Relaxed surfaces of Ti2CN (R-3m)

Miller indices refer to the conventional cell with roughly a = 3.0 Å, c = 14.8 Å. A slab's termination, or an adsorbate's site, needn't be the most stable one. Unless it was free, the lattice is the bulk crystal's, which may come from another functional.

A (10-14) slab with Cl added as an adsorbate (C8ClN8Ti16), relaxed in RPBE with the first 16 atoms held:
33
Lattice="6.0976 0 0 0 6.1111 0 0 0 21.1895" pbc="T T F"
N 1.524 1.536 6.101
N 4.573 1.536 6.101
C 1.524 4.576 6.072
C 4.573 4.576 6.072
Ti 0 0.003 6.205
Ti 3.049 0.003 6.205
Ti 0 3.062 6.24
Ti 3.049 3.062 6.24
N 0 3.057 8.226
N 3.049 3.057 8.226
C 0 6.108 8.24
C 3.049 6.108 8.24
Ti 1.524 1.504 8.298
Ti 4.573 1.504 8.298
Ti 1.524 4.607 8.299
Ti 4.573 4.607 8.299
Ti 0.016 0.029 10.411
Ti 3.033 0.029 10.411
Ti 0.018 3.015 10.41
Ti 3.031 3.015 10.41
N 4.573 4.573 10.448
C 1.524 1.526 10.466
C 4.573 1.526 10.453
N 1.524 4.575 10.466
Ti 4.573 4.569 12.437
Ti 4.573 1.511 12.498
Ti 1.524 4.582 12.47
N 3.071 6.078 12.543
N 6.075 6.078 12.543
C 3.057 3.069 12.596
C 6.089 3.069 12.597
Ti 1.524 1.533 12.743
Cl 1.524 1.332 15.066

A (10-14) slab with Cl added as an adsorbate (C8ClN8Ti16), relaxed in RPBE with the first 16 atoms held:
33
Lattice="6.0976 0 0 0 6.1111 0 0 0 21.1895" pbc="T T F"
N 1.524 1.536 6.101
N 4.573 1.536 6.101
C 1.524 4.576 6.072
C 4.573 4.576 6.072
Ti 0 0.003 6.205
Ti 3.049 0.003 6.205
Ti 0 3.062 6.24
Ti 3.049 3.062 6.24
N 0 3.057 8.226
N 3.049 3.057 8.226
C 0 6.108 8.24
C 3.049 6.108 8.24
Ti 1.524 1.504 8.298
Ti 4.573 1.504 8.298
Ti 1.524 4.607 8.299
Ti 4.573 4.607 8.299
C 4.573 1.526 10.439
Ti 0.022 3.049 10.415
Ti 3.027 3.049 10.415
Ti 0.018 6.105 10.41
Ti 3.031 6.105 10.41
C 1.524 1.524 10.455
N 1.524 4.574 10.456
N 4.573 4.573 10.466
Ti 1.524 1.502 12.502
Ti 4.573 1.516 12.473
Ti 4.573 4.574 12.466
N 3.067 6.107 12.549
N 6.079 6.107 12.549
C 3.057 3.042 12.601
C 6.09 3.042 12.601
Ti 1.524 4.554 12.777
Cl 1.524 4.754 15.082

A (10-14) slab with OH added as an adsorbate (C8HN8OTi16), relaxed in RPBE with the first 16 atoms held:
34
Lattice="6.0976 0 0 0 6.1111 0 0 0 21.1895" pbc="T T F"
N 1.524 1.536 6.101
N 4.573 1.536 6.101
C 1.524 4.576 6.072
C 4.573 4.576 6.072
Ti 0 0.003 6.205
Ti 3.049 0.003 6.205
Ti 0 3.062 6.24
Ti 3.049 3.062 6.24
N 0 3.057 8.226
N 3.049 3.057 8.226
C 0 6.108 8.24
C 3.049 6.108 8.24
Ti 1.524 1.504 8.298
Ti 4.573 1.504 8.298
Ti 1.524 4.607 8.299
Ti 4.573 4.607 8.299
Ti 0.018 0.031 10.409
Ti 3.029 0.032 10.407
Ti 0.023 3.009 10.411
Ti 3.029 3.011 10.411
N 4.574 4.572 10.449
C 1.524 1.525 10.457
C 4.573 1.526 10.452
N 1.524 4.574 10.463
Ti 4.573 4.567 12.434
Ti 4.571 1.512 12.491
Ti 1.524 4.584 12.458
C 3.061 3.075 12.606
C 6.088 3.07 12.616
N 3.064 6.083 12.565
N 6.076 6.078 12.556
Ti 1.525 1.527 12.829
O 1.533 1.382 14.706
H 1.294 2.1 15.309

A (10-14) slab with OH added as an adsorbate (C8HN8OTi16), relaxed in RPBE with the first 16 atoms held:
34
Lattice="6.0976 0 0 0 6.1111 0 0 0 21.1895" pbc="T T F"
N 1.524 1.536 6.101
N 4.573 1.536 6.101
C 1.524 4.576 6.072
C 4.573 4.576 6.072
Ti 0 0.003 6.205
Ti 3.049 0.003 6.205
Ti 0 3.062 6.24
Ti 3.049 3.062 6.24
N 0 3.057 8.226
N 3.049 3.057 8.226
C 0 6.108 8.24
C 3.049 6.108 8.24
Ti 1.524 1.504 8.298
Ti 4.573 1.504 8.298
Ti 1.524 4.607 8.299
Ti 4.573 4.607 8.299
Ti 0 0.028 10.408
Ti 3.049 0.036 10.403
Ti 0 3.01 10.419
Ti 3.049 2.999 10.404
N 1.534 4.571 10.438
N 4.564 4.571 10.438
C 1.526 1.522 10.485
C 4.572 1.522 10.485
Ti 1.519 4.573 12.419
Ti 4.579 4.573 12.419
N 0 6.001 12.444
C 0 3.151 12.504
N 3.049 0 12.612
Ti 1.484 1.518 12.638
Ti 4.614 1.518 12.638
C 3.049 3.037 12.656
O 0 1.429 14.341
H 0 2.275 14.821
